Relaxed point defects in Ta6Pd16Si7 (Fm-3m)

Each is one defect in a periodic cell, named by the atoms that it adds and removes. Nearby atoms may have rearranged, and its site needn't be the most stable one. Unless it was free, the lattice is the bulk crystal's, which may come from another functional.

One interstitial C atom (CPd32Si14Ta12), relaxed in r2SCAN with the lattice free:
59
Lattice="-5.983 0 5.983 5.983 0 5.983 0 11.9576 0" pbc="T T T"
Ta 0.016 0.015 2.206
Si 0.016 2.973 2.959
Si 0.016 9.014 2.959
Ta 0.016 5.994 3.574
Pd -1.915 4.067 4.031
Pd 1.948 4.067 4.031
Pd -1.915 7.92 4.031
Pd 1.948 7.92 4.031
Pd -1.36 1.397 4.586
Pd 1.393 1.397 4.586
Pd -1.36 10.591 4.586
Pd 1.393 10.591 4.586
Ta -3.74 0.015 5.962
Si 0.016 0.015 5.962
Ta 3.773 0.015 5.962
Si -2.987 2.973 5.962
Si 3.02 2.973 5.962
Ta 0.016 3.633 5.962
Ta -2.372 5.994 5.962
Ta 2.405 5.994 5.962
Ta 0.016 8.354 5.962
Si -2.987 9.014 5.962
Si 3.02 9.014 5.962
Pd -1.36 1.397 7.339
Pd 1.393 1.397 7.339
Pd -4.586 4.617 7.342
Pd 4.619 4.617 7.342
Pd -4.586 7.37 7.342
Pd 4.619 7.37 7.342
Pd -1.36 10.591 7.339
Pd 1.393 10.591 7.339
Pd -3.994 1.988 7.935
Pd 4.027 1.988 7.935
Pd -1.915 4.067 7.893
Pd 1.948 4.067 7.893
Pd -1.915 7.92 7.893
Pd 1.948 7.92 7.893
Pd -3.994 9.999 7.935
Pd 4.027 9.999 7.935
Ta 0.016 5.994 8.35
Si -2.975 0.015 8.954
Si 3.008 0.015 8.954
Si 0.016 2.973 8.966
Si -2.975 5.994 8.954
Si 3.008 5.994 8.954
Si 0.016 9.014 8.966
Ta 0.016 0.015 9.719
Pd -1.956 1.988 9.973
Pd 1.989 1.988 9.973
Pd -1.956 9.999 9.973
Pd 1.989 9.999 9.973
Pd -1.364 4.617 10.565
Pd 1.397 4.617 10.565
Pd -1.364 7.37 10.565
Pd 1.397 7.37 10.565
C 0.016 0.015 11.945
Ta 0.016 2.289 11.945
Si 0.016 5.994 11.945
Ta 0.016 9.699 11.945
